Relaxed structures from a DFT study of Co(tmeda) adsorbed on Co/Si-terminated CoSi2(110)

They can include metastable forms and reference structures, such as a clean host or a free molecule. Learned potentials proposed many of the starting structures, and made any amorphous part.

A slab (C6Co31H16N2Si60), relaxed in rev-vdW-DF2 with the first 54 atoms held:
115
Lattice="11.3475 0 0 -3.7825 10.6985 0 0 0 27.5" pbc="T T F"
Co 0 0 6
Si 6.935 0.446 6
Si 9.456 1.337 6
Co 5.043 1.783 6
Si 0.63 2.229 6
Si 3.152 3.12 6
Co -1.261 3.566 6
Si 5.674 4.012 6
Si 8.195 4.904 6
Co 3.783 5.349 6
Si -0.63 5.795 6
Si 1.891 6.687 6
Co -2.522 7.132 6
Si 4.413 7.578 6
Si 6.935 8.47 6
Co 2.522 8.915 6
Si -1.891 9.361 6
Si 0.63 10.253 6
Si 1.261 0.446 7.891
Co 8.195 0.892 7.891
Si 3.783 1.337 7.891
Si 6.304 2.229 7.891
Co 1.891 2.675 7.891
Si 8.826 3.12 7.891
Si 0 4.012 7.891
Co 6.935 4.458 7.891
Si 2.522 4.904 7.891
Si 5.043 5.795 7.891
Co 0.63 6.241 7.891
Si 7.565 6.687 7.891
Si -1.261 7.578 7.891
Co 5.674 8.024 7.891
Si 1.261 8.47 7.891
Si 3.782 9.361 7.891
Co -0.63 9.807 7.891
Si 6.304 10.253 7.891
Co 0 0 9.783
Si 6.935 0.446 9.783
Si 9.456 1.337 9.783
Co 5.043 1.783 9.783
Si 0.63 2.229 9.783
Si 3.152 3.12 9.783
Co -1.261 3.566 9.783
Si 5.674 4.012 9.783
Si 8.195 4.904 9.783
Co 3.783 5.349 9.783
Si -0.63 5.795 9.783
Si 1.891 6.687 9.783
Co -2.522 7.132 9.783
Si 4.413 7.578 9.783
Si 6.935 8.47 9.783
Co 2.522 8.915 9.783
Si -1.891 9.361 9.783
Si 0.63 10.253 9.783
Co 1.886 2.674 11.608
Co 0.636 6.241 11.604
Si 3.726 9.345 11.641
Co -0.628 9.803 11.609
Si 6.362 10.268 11.64
Si 1.274 0.447 11.689
Co 8.218 0.833 11.737
Si 3.785 1.341 11.694
Si 6.298 2.221 11.696
Si 8.838 3.119 11.698
Si -0.004 4.016 11.7
Co 6.934 4.46 11.675
Si 2.528 4.899 11.701
Si 5.03 5.799 11.698
Si 7.573 6.698 11.699
Si -1.263 7.571 11.698
Co 5.649 8.085 11.73
Si 1.257 8.466 11.696
Si 6.824 0.446 13.527
Si 9.552 1.41 13.522
Si 5.632 3.997 13.52
Si 8.238 4.916 13.518
Si 4.347 7.506 13.533
Si 7.035 8.455 13.534
Co 2.529 8.914 13.543
Co -3.773 10.695 13.528
Co 5.014 1.789 13.574
Si 0.698 2.25 13.564
Si 3.075 3.094 13.56
Co -1.24 3.595 13.576
Co 3.768 5.326 13.581
Si -0.546 5.828 13.569
Si 1.827 6.656 13.553
Co -2.49 7.125 13.58
Si -1.817 9.385 13.565
Si 0.561 10.228 13.551
Co 5.05 9.812 13.783
H 2.66 8.976 15.729
H 10.815 0.128 15.989
N 5.119 9.888 16.04
H 8.701 1.292 16.165
H 5.05 7.796 16.223
H 7.07 9.055 16.231
H 7.157 0.4 16.279
C 6.534 9.979 16.485
C 8.214 0.394 16.57
H 2.795 7.425 16.567
H 0.851 10.001 16.607
C 3.047 8.507 16.662
C 4.563 8.66 16.701
H 0.411 8.386 17.237
C 0.945 9.333 17.477
H 6.57 10.13 17.58
H 8.271 0.407 17.673
H 4.892 8.677 17.757
N 2.354 9.119 17.793
H 0.444 9.805 18.334
H 2.023 7.305 18.883
C 2.485 8.312 19
H 3.542 8.171 19.265
H 1.993 8.824 19.839

A slab (C6Co31H16N2Si60), relaxed in rev-vdW-DF2 with the first 54 atoms held:
115
Lattice="11.3475 0 0 -3.7825 10.6985 0 0 0 27.5" pbc="T T F"
Co 0 0 6
Si 6.935 0.446 6
Si 9.456 1.337 6
Co 5.043 1.783 6
Si 0.63 2.229 6
Si 3.152 3.12 6
Co -1.261 3.566 6
Si 5.674 4.012 6
Si 8.195 4.904 6
Co 3.783 5.349 6
Si -0.63 5.795 6
Si 1.891 6.687 6
Co -2.522 7.132 6
Si 4.413 7.578 6
Si 6.935 8.47 6
Co 2.522 8.915 6
Si -1.891 9.361 6
Si 0.63 10.253 6
Si 1.261 0.446 7.891
Co 8.195 0.892 7.891
Si 3.783 1.337 7.891
Si 6.304 2.229 7.891
Co 1.891 2.675 7.891
Si 8.826 3.12 7.891
Si 0 4.012 7.891
Co 6.935 4.458 7.891
Si 2.522 4.904 7.891
Si 5.043 5.795 7.891
Co 0.63 6.241 7.891
Si 7.565 6.687 7.891
Si -1.261 7.578 7.891
Co 5.674 8.024 7.891
Si 1.261 8.47 7.891
Si 3.782 9.361 7.891
Co -0.63 9.807 7.891
Si 6.304 10.253 7.891
Co 0 0 9.783
Si 6.935 0.446 9.783
Si 9.456 1.337 9.783
Co 5.043 1.783 9.783
Si 0.63 2.229 9.783
Si 3.152 3.12 9.783
Co -1.261 3.566 9.783
Si 5.674 4.012 9.783
Si 8.195 4.904 9.783
Co 3.783 5.349 9.783
Si -0.63 5.795 9.783
Si 1.891 6.687 9.783
Co -2.522 7.132 9.783
Si 4.413 7.578 9.783
Si 6.935 8.47 9.783
Co 2.522 8.915 9.783
Si -1.891 9.361 9.783
Si 0.63 10.253 9.783
Co 8.205 0.89 11.595
Si 3.828 1.354 11.616
Co 6.932 4.47 11.608
Co 5.692 8.048 11.6
Si 1.134 0.415 11.746
Si 6.329 2.237 11.667
Co 1.889 2.584 11.741
Si 8.828 3.139 11.686
Si -0.007 3.989 11.703
Si 2.529 4.887 11.687
Si 5.042 5.814 11.688
Co 0.623 6.227 11.676
Si 7.577 6.685 11.694
Si -1.277 7.585 11.702
Si 1.25 8.471 11.678
Si 3.786 9.363 11.68
Co -0.701 9.868 11.749
Si 6.321 10.271 11.762
Si 9.335 1.348 13.505
Co 5.053 1.802 13.486
Si 3.221 3.196 13.514
Si 5.741 4.042 13.548
Si -0.687 5.78 13.521
Si 1.943 6.708 13.501
Si 4.482 7.592 13.549
Si 6.871 8.422 13.518
Co 2.559 8.91 13.538
Si 0.783 10.269 13.455
Si 6.997 0.48 13.579
Si 0.583 2.261 13.599
Co 10.07 3.559 13.58
Si 8.134 4.879 13.557
Co 3.8 5.37 13.559
Co 8.808 7.127 13.582
Si -1.996 9.317 13.574
Co 11.273 0.037 13.793
Co 2.588 0.863 13.797
H 4.788 1.876 15.894
H 5.181 9.694 15.872
N 2.951 0.81 16.044
N 10.785 0.058 16.094
H 0.869 10.25 16.143
H 9.081 1.295 16.244
H 3.358 2.894 16.221
H 6.609 8.67 16.186
H -0.669 9.371 16.162
H -0.741 2.189 16.274
H 1.217 1.916 16.389
C 3.836 1.932 16.446
H -2.621 9.628 16.395
C 6.119 9.62 16.438
C -0.161 10.273 16.523
C 10.114 1.27 16.616
C 1.685 1.013 16.801
C -3.072 10.535 16.819
H 4.043 1.872 17.532
H 5.898 9.631 17.524
H -0.131 10.267 17.63
H 10.096 1.243 17.724
H 1.968 1.24 17.848
H -3.321 10.307 17.876

A slab (C6Co31H16N2Si60), relaxed in rev-vdW-DF2 with the first 54 atoms held:
115
Lattice="11.3475 0 0 -3.7825 10.6985 0 0 0 27.5" pbc="T T F"
Co 0 0 6
Si 6.935 0.446 6
Si 9.456 1.337 6
Co 5.043 1.783 6
Si 0.63 2.229 6
Si 3.152 3.12 6
Co -1.261 3.566 6
Si 5.674 4.012 6
Si 8.195 4.904 6
Co 3.783 5.349 6
Si -0.63 5.795 6
Si 1.891 6.687 6
Co -2.522 7.132 6
Si 4.413 7.578 6
Si 6.935 8.47 6
Co 2.522 8.915 6
Si -1.891 9.361 6
Si 0.63 10.253 6
Si 1.261 0.446 7.891
Co 8.195 0.892 7.891
Si 3.783 1.337 7.891
Si 6.304 2.229 7.891
Co 1.891 2.675 7.891
Si 8.826 3.12 7.891
Si 0 4.012 7.891
Co 6.935 4.458 7.891
Si 2.522 4.904 7.891
Si 5.043 5.795 7.891
Co 0.63 6.241 7.891
Si 7.565 6.687 7.891
Si -1.261 7.578 7.891
Co 5.674 8.024 7.891
Si 1.261 8.47 7.891
Si 3.782 9.361 7.891
Co -0.63 9.807 7.891
Si 6.304 10.253 7.891
Co 0 0 9.783
Si 6.935 0.446 9.783
Si 9.456 1.337 9.783
Co 5.043 1.783 9.783
Si 0.63 2.229 9.783
Si 3.152 3.12 9.783
Co -1.261 3.566 9.783
Si 5.674 4.012 9.783
Si 8.195 4.904 9.783
Co 3.783 5.349 9.783
Si -0.63 5.795 9.783
Si 1.891 6.687 9.783
Co -2.522 7.132 9.783
Si 4.413 7.578 9.783
Si 6.935 8.47 9.783
Co 2.522 8.915 9.783
Si -1.891 9.361 9.783
Si 0.63 10.253 9.783
Co 8.213 0.916 11.6
Co 6.945 4.456 11.595
Si 2.566 4.92 11.616
Co 5.672 8.036 11.608
Si 1.245 0.452 11.702
Si 3.773 1.337 11.678
Si 6.308 2.231 11.68
Co 1.822 2.735 11.748
Si -0.126 3.982 11.745
Si 5.068 5.803 11.667
Co 0.628 6.15 11.741
Si 7.568 6.705 11.687
Si -1.268 7.555 11.704
Si 1.269 8.453 11.687
Si 3.781 9.38 11.688
Co -0.637 9.793 11.676
Si 6.316 10.251 11.694
Si 8.844 3.139 11.762
Si 7.005 0.46 13.55
Si 9.392 1.288 13.518
Co 5.082 1.777 13.539
Si 3.306 3.136 13.454
Si 8.075 4.914 13.507
Co 3.793 5.368 13.485
Si 1.96 6.761 13.517
Si 4.481 7.607 13.548
Si -1.947 9.347 13.522
Si 0.683 10.274 13.501
Si 0.525 2.184 13.571
Si 5.737 4.046 13.579
Si -0.677 5.826 13.601
Co 8.81 7.125 13.581
Si 6.874 8.445 13.558
Co 2.539 8.936 13.559
Co 7.546 10.693 13.583
Co 10.013 3.601 13.792
Co 1.328 4.427 13.798
H 7.708 2.551 15.871
H 3.535 5.426 15.896
N 1.696 4.364 16.046
H 1.86 2.227 16.149
H 3.397 3.108 16.146
N 9.529 3.613 16.094
H 9.134 1.527 16.19
H 2.107 6.448 16.225
H 7.828 4.853 16.252
H -1.994 5.744 16.276
H -0.094 2.483 16.389
C 8.645 2.477 16.438
H -0.036 5.471 16.398
C 2.583 5.484 16.448
C 2.365 3.127 16.52
C 8.862 4.825 16.62
C -0.544 3.389 16.816
C 0.431 4.565 16.804
H 8.422 2.491 17.524
H 2.791 5.423 17.535
H 2.388 3.113 17.627
H 8.849 4.797 17.727
H -0.793 3.156 17.872
H 0.714 4.787 17.852

A slab (C6Co31H16N2Si60), relaxed in rev-vdW-DF2 with the first 54 atoms held:
115
Lattice="11.3475 0 0 -3.7825 10.6985 0 0 0 27.5" pbc="T T F"
Co 0 0 6
Si 6.935 0.446 6
Si 9.456 1.337 6
Co 5.043 1.783 6
Si 0.63 2.229 6
Si 3.152 3.12 6
Co -1.261 3.566 6
Si 5.674 4.012 6
Si 8.195 4.904 6
Co 3.783 5.349 6
Si -0.63 5.795 6
Si 1.891 6.687 6
Co -2.522 7.132 6
Si 4.413 7.578 6
Si 6.935 8.47 6
Co 2.522 8.915 6
Si -1.891 9.361 6
Si 0.63 10.253 6
Si 1.261 0.446 7.891
Co 8.195 0.892 7.891
Si 3.783 1.337 7.891
Si 6.304 2.229 7.891
Co 1.891 2.675 7.891
Si 8.826 3.12 7.891
Si 0 4.012 7.891
Co 6.935 4.458 7.891
Si 2.522 4.904 7.891
Si 5.043 5.795 7.891
Co 0.63 6.241 7.891
Si 7.565 6.687 7.891
Si -1.261 7.578 7.891
Co 5.674 8.024 7.891
Si 1.261 8.47 7.891
Si 3.782 9.361 7.891
Co -0.63 9.807 7.891
Si 6.304 10.253 7.891
Co 0 0 9.783
Si 6.935 0.446 9.783
Si 9.456 1.337 9.783
Co 5.043 1.783 9.783
Si 0.63 2.229 9.783
Si 3.152 3.12 9.783
Co -1.261 3.566 9.783
Si 5.674 4.012 9.783
Si 8.195 4.904 9.783
Co 3.783 5.349 9.783
Si -0.63 5.795 9.783
Si 1.891 6.687 9.783
Co -2.522 7.132 9.783
Si 4.413 7.578 9.783
Si 6.935 8.47 9.783
Co 2.522 8.915 9.783
Si -1.891 9.361 9.783
Si 0.63 10.253 9.783
Co 1.885 2.674 11.608
Co 0.636 6.241 11.605
Si 3.726 9.346 11.641
Co -0.629 9.803 11.609
Si 6.362 10.268 11.64
Si 1.274 0.447 11.689
Co 8.218 0.834 11.737
Si 3.785 1.342 11.694
Si 6.297 2.222 11.696
Si 8.838 3.119 11.698
Si -0.004 4.017 11.7
Co 6.934 4.461 11.675
Si 2.528 4.9 11.702
Si 5.029 5.8 11.698
Si 7.572 6.698 11.699
Si -1.263 7.571 11.698
Co 5.647 8.085 11.731
Si 1.257 8.466 11.697
Si 6.824 0.448 13.527
Si 9.554 1.411 13.521
Si 5.633 3.998 13.52
Si 8.238 4.916 13.518
Si 4.346 7.508 13.537
Si 7.034 8.455 13.534
Co 2.529 8.916 13.544
Si 0.56 10.229 13.549
Co -3.774 10.695 13.528
Co 5.013 1.79 13.574
Si 0.698 2.25 13.565
Si 3.075 3.094 13.56
Co -1.24 3.595 13.576
Co 3.768 5.327 13.582
Si -0.546 5.829 13.569
Si 1.827 6.658 13.554
Co -2.491 7.125 13.58
Si -1.817 9.386 13.565
Co 5.049 9.813 13.783
H 2.63 9.035 15.729
H 10.833 0.086 15.992
N 5.114 9.894 16.043
H 8.755 1.304 16.162
H 4.989 7.806 16.232
H 7.044 9.013 16.237
H 7.186 0.456 16.271
C 6.53 9.95 16.489
C 8.241 0.421 16.567
H 2.726 7.494 16.594
H 0.866 10.15 16.596
C 3.006 8.571 16.669
C 4.525 8.684 16.707
H 0.361 8.558 17.237
C 0.932 9.486 17.47
H 6.569 10.102 17.584
H 8.292 0.434 17.67
H 4.855 8.695 17.763
N 2.331 9.22 17.792
H 0.449 9.984 18.322
H 1.93 7.434 18.904
C 2.43 8.425 19.009
H 3.481 8.247 19.276
H 1.957 8.966 19.84

A slab (C6Co31H16N2Si60, net moment 0.7 μB), relaxed in rev-vdW-DF2 with the first 54 atoms held:
115
Lattice="11.3475 0 0 -3.7825 10.6985 0 0 0 27.5" pbc="T T F"
Co 0 0 6
Si 6.935 0.446 6
Si 9.456 1.337 6
Co 5.043 1.783 6
Si 0.63 2.229 6
Si 3.152 3.12 6
Co -1.261 3.566 6
Si 5.674 4.012 6
Si 8.195 4.904 6
Co 3.783 5.349 6
Si -0.63 5.795 6
Si 1.891 6.687 6
Co -2.522 7.132 6
Si 4.413 7.578 6
Si 6.935 8.47 6
Co 2.522 8.915 6
Si -1.891 9.361 6
Si 0.63 10.253 6
Si 1.261 0.446 7.891
Co 8.195 0.892 7.891
Si 3.783 1.337 7.891
Si 6.304 2.229 7.891
Co 1.891 2.675 7.891
Si 8.826 3.12 7.891
Si 0 4.012 7.891
Co 6.935 4.458 7.891
Si 2.522 4.904 7.891
Si 5.043 5.795 7.891
Co 0.63 6.241 7.891
Si 7.565 6.687 7.891
Si -1.261 7.578 7.891
Co 5.674 8.024 7.891
Si 1.261 8.47 7.891
Si 3.782 9.361 7.891
Co -0.63 9.807 7.891
Si 6.304 10.253 7.891
Co 0 0 9.783
Si 6.935 0.446 9.783
Si 9.456 1.337 9.783
Co 5.043 1.783 9.783
Si 0.63 2.229 9.783
Si 3.152 3.12 9.783
Co -1.261 3.566 9.783
Si 5.674 4.012 9.783
Si 8.195 4.904 9.783
Co 3.783 5.349 9.783
Si -0.63 5.795 9.783
Si 1.891 6.687 9.783
Co -2.522 7.132 9.783
Si 4.413 7.578 9.783
Si 6.935 8.47 9.783
Co 2.522 8.915 9.783
Si -1.891 9.361 9.783
Si 0.63 10.253 9.783
Co 6.925 4.452 11.64
Co 0.641 6.243 11.636
Co 5.664 8.023 11.637
Co -0.621 9.812 11.64
Si 1.249 0.434 11.692
Co 8.222 0.896 11.661
Si 3.788 1.353 11.695
Si 6.3 2.213 11.694
Co 1.865 2.67 11.661
Si 8.838 3.132 11.693
Si -0.015 4.016 11.693
Si 2.538 4.898 11.702
Si 5.031 5.793 11.697
Si 7.568 6.686 11.684
Si -1.264 7.578 11.684
Si 1.274 8.473 11.698
Si 3.766 9.367 11.703
Si 6.319 10.249 11.693
Si 5.681 4.011 13.522
Si 8.218 4.901 13.5
Si -0.649 5.793 13.491
Si 1.892 6.683 13.521
Si 4.413 7.583 13.522
Si 6.954 8.472 13.49
Si -1.912 9.364 13.5
Si 0.623 10.253 13.523
Co -0.004 0.013 13.581
Si 6.941 0.455 13.575
Si 9.327 1.316 13.613
Co 5.044 1.783 13.564
Si 0.76 2.25 13.611
Si 3.146 3.112 13.574
Co -1.255 3.553 13.582
Co 3.79 5.351 13.58
Co -2.522 7.133 13.554
Co 2.514 8.915 13.581
Co -0.628 1.78 15.272
H 0.648 4.744 15.816
H 5.663 9.514 15.816
H 9.666 4.673 16.122
H -3.356 9.579 16.128
H 8.383 0.043 16.542
H 1.712 3.514 16.538
C 0.795 4.098 16.689
C 5.518 10.158 16.691
N 10.457 0.375 16.832
N -0.363 3.185 16.832
H 1.232 0.192 17.006
H 8.863 3.371 17.015
C 9.758 4.005 16.986
C -3.445 10.255 16.987
H 0.897 4.726 17.596
H 5.419 9.529 17.597
H -1.529 4.609 17.913
H 7.846 9.659 17.919
H 9.204 1.542 18.046
H 0.891 2.019 18.048
C 10.247 1.194 18.052
C -0.152 2.367 18.052
H 10.383 0.574 18.959
H -0.29 2.987 18.959
